Relaxed structures: Fm-3m Pt(100) on I4/mmm BaO2(110)

10 cells of Pt(100) on 4 of BaO2(110), with [011] along [1-10]; the film is strained by −2.1% and −3.7% in the plane and +4.2% along its normal. The learned potential PET-MAD placed the film on the substrate, for up to three pairs of terminations. DFT then relaxed up to 6 Å on each side of the interface, with the rest of the substrate held and the rest of the film rigid, and the same atoms of each slab alone.

The interface (Ba28O56Pt60), relaxed in r2SCAN+rVV10:
144
Lattice="3.3146 4.2127 0 -10.7085 8.4255 0 0 0 43.2" pbc="T T F"
O -2.091 1.648 7.027
O 1.078 2.562 7.03
Ba -1.019 4.209 7.021
O -7.446 5.861 7.027
O -3.111 5.861 7.027
O -4.277 6.774 7.03
O 0.058 6.774 7.03
Ba -6.373 8.422 7.021
Ba -2.039 8.422 7.021
O -8.466 10.073 7.027
O -5.296 10.987 7.03
Ba -7.393 12.635 7.021
O -4.77 3.755 9.632
O -0.436 3.755 9.632
O -1.603 4.671 9.637
O 2.731 4.671 9.637
O -10.124 7.967 9.632
O -5.79 7.967 9.632
O -6.957 8.884 9.637
O -2.623 8.884 9.637
Ba -3.698 6.315 9.665
Ba 0.637 6.315 9.665
Ba -9.052 10.528 9.665
Ba -4.717 10.528 9.665
Ba 0 0 12.348
O -2.092 1.646 12.348
O -3.263 2.567 12.348
O 1.072 2.567 12.348
Ba -5.354 4.213 12.348
Ba -1.02 4.213 12.348
O -7.446 5.858 12.348
O -3.111 5.859 12.348
O -8.617 6.78 12.348
O -4.282 6.78 12.348
Ba -6.374 8.425 12.348
O -8.466 10.071 12.348
O -0.585 0.461 15.029
Ba -2.677 2.106 15.029
Ba 1.657 2.106 15.029
O -4.769 3.752 15.029
O -0.434 3.752 15.029
O -5.94 4.673 15.029
O -1.605 4.673 15.029
Ba -8.031 6.319 15.029
Ba -3.697 6.319 15.029
O -10.123 7.965 15.029
O -5.789 7.965 15.029
O -6.96 8.886 15.029
Ba 0 0 17.709
O -2.092 1.646 17.709
O -3.263 2.567 17.709
O 1.072 2.567 17.709
Ba -5.354 4.213 17.709
Ba -1.02 4.213 17.709
O -7.446 5.858 17.709
O -3.111 5.859 17.709
O -8.617 6.78 17.709
O -4.282 6.78 17.709
Ba -6.374 8.425 17.709
O -8.466 10.071 17.709
O -0.569 0.449 20.41
Ba -2.684 2.112 20.388
Ba 1.641 2.12 20.35
O -4.772 3.756 20.388
O -0.441 3.759 20.444
O -5.932 4.669 20.444
O -1.601 4.672 20.389
Ba -8.014 6.306 20.35
Ba -3.69 6.314 20.388
O -5.804 7.979 20.41
O -10.115 7.961 20.48
O -6.965 8.893 20.479
O 1.153 2.505 22.886
O -7.527 5.924 22.886
O -3.129 2.463 22.974
O -3.245 5.965 22.973
Ba -0.016 0.013 23.207
Ba -6.359 8.415 23.207
Ba -5.322 4.189 23.266
Ba -1.052 4.239 23.266
O -2.083 1.641 23.621
O -4.29 6.787 23.622
O -8.497 6.688 23.708
O -8.584 10.167 23.706
Pt -1.903 1.513 25.777
Pt -4.46 6.925 25.777
Pt -8.798 10.326 25.788
Pt -4.975 10.728 25.789
Pt -4.022 3.171 26.134
Pt -2.345 5.262 26.134
Pt -0.219 3.597 26.172
Pt -6.144 4.84 26.173
Pt -6.643 8.631 26.188
Pt -7.13 12.425 26.188
Pt 0.031 1.688 28.035
Pt 1.685 3.788 28.044
Pt -6.403 6.74 28.042
Pt -4.741 8.852 28.038
Pt -2.113 3.348 28.1
Pt -4.254 5.084 28.101
Pt -0.431 5.487 28.101
Pt -2.623 7.158 28.101
Pt -8.542 8.426 28.057
Pt -6.883 10.531 28.057
Pt -1.858 1.467 30.124
Pt -4.007 3.157 30.12
Pt -0.201 3.573 30.089
Pt -6.169 4.857 30.089
Pt -2.363 5.274 30.12
Pt -8.302 6.533 30.118
Pt -4.511 6.964 30.123
Pt -10.437 8.214 30.076
Pt -6.643 8.639 30.076
Pt -8.779 10.319 30.118
Pt 0.027 1.686 32.156
Pt -2.115 3.371 32.156
Pt 1.684 3.793 32.156
Pt -4.257 5.056 32.156
Pt -0.458 5.478 32.156
Pt -6.398 6.742 32.156
Pt -2.599 7.163 32.156
Pt -8.54 8.427 32.156
Pt -4.741 8.848 32.156
Pt -6.883 10.533 32.156
Pt -0.217 3.581 34.199
Pt -2.359 5.266 34.199
Pt 1.44 5.687 34.199
Pt -4.501 6.951 34.199
Pt -0.702 7.372 34.199
Pt -6.643 8.636 34.199
Pt -2.844 9.057 34.199
Pt -8.784 10.321 34.199
Pt -4.985 10.742 34.199
Pt -7.127 12.427 34.199
Pt 0.023 1.685 36.194
Pt -2.119 3.37 36.194
Pt 1.68 3.791 36.194
Pt -4.26 5.055 36.194
Pt -0.461 5.476 36.194
Pt -6.402 6.74 36.194
Pt -2.603 7.161 36.194
Pt -8.544 8.425 36.194
Pt -4.745 8.847 36.194
Pt -6.886 10.532 36.194

The strained slab of Fm-3m Pt(100) alone (Pt60), relaxed in r2SCAN+rVV10:
60
Lattice="3.3146 4.2127 0 -10.7085 8.4255 0 0 0 24" pbc="T T F"
Pt -1.871 1.478 6.946
Pt -4.013 3.164 6.946
Pt -0.214 3.584 6.946
Pt -6.152 4.851 6.946
Pt -2.355 5.27 6.946
Pt -8.293 6.537 6.946
Pt -4.495 6.957 6.946
Pt -10.437 8.22 6.946
Pt -6.636 8.644 6.946
Pt -8.779 10.326 6.946
Pt 0.029 1.689 8.938
Pt -2.113 3.374 8.938
Pt 1.687 3.795 8.938
Pt -4.253 5.06 8.938
Pt -0.455 5.48 8.938
Pt -6.394 6.747 8.938
Pt -2.596 7.166 8.938
Pt -8.536 8.431 8.938
Pt -4.736 8.853 8.938
Pt -6.879 10.537 8.938
Pt -1.87 1.477 10.968
Pt -4.011 3.163 10.968
Pt -0.212 3.584 10.967
Pt -6.152 4.849 10.968
Pt -2.353 5.269 10.968
Pt -8.293 6.534 10.968
Pt -4.494 6.955 10.968
Pt -10.436 8.219 10.968
Pt -6.636 8.641 10.968
Pt -8.778 10.325 10.968
Pt 0.031 1.687 13.016
Pt -2.11 3.372 13.016
Pt 1.689 3.794 13.016
Pt -4.252 5.058 13.016
Pt -0.453 5.479 13.016
Pt -6.394 6.743 13.016
Pt -2.595 7.164 13.016
Pt -8.535 8.428 13.016
Pt -4.736 8.849 13.016
Pt -6.878 10.534 13.016
Pt -1.87 1.475 15.059
Pt -4.012 3.16 15.059
Pt -0.213 3.582 15.059
Pt -6.153 4.846 15.059
Pt -2.354 5.267 15.059
Pt -8.295 6.531 15.059
Pt -4.496 6.952 15.059
Pt -10.437 8.216 15.059
Pt -6.638 8.637 15.059
Pt -8.78 10.322 15.059
Pt 0.028 1.686 17.054
Pt -2.114 3.371 17.054
Pt 1.685 3.792 17.054
Pt -4.256 5.056 17.054
Pt -0.457 5.477 17.054
Pt -6.397 6.741 17.054
Pt -2.598 7.162 17.054
Pt -8.539 8.426 17.054
Pt -4.74 8.848 17.054
Pt -6.882 10.533 17.054
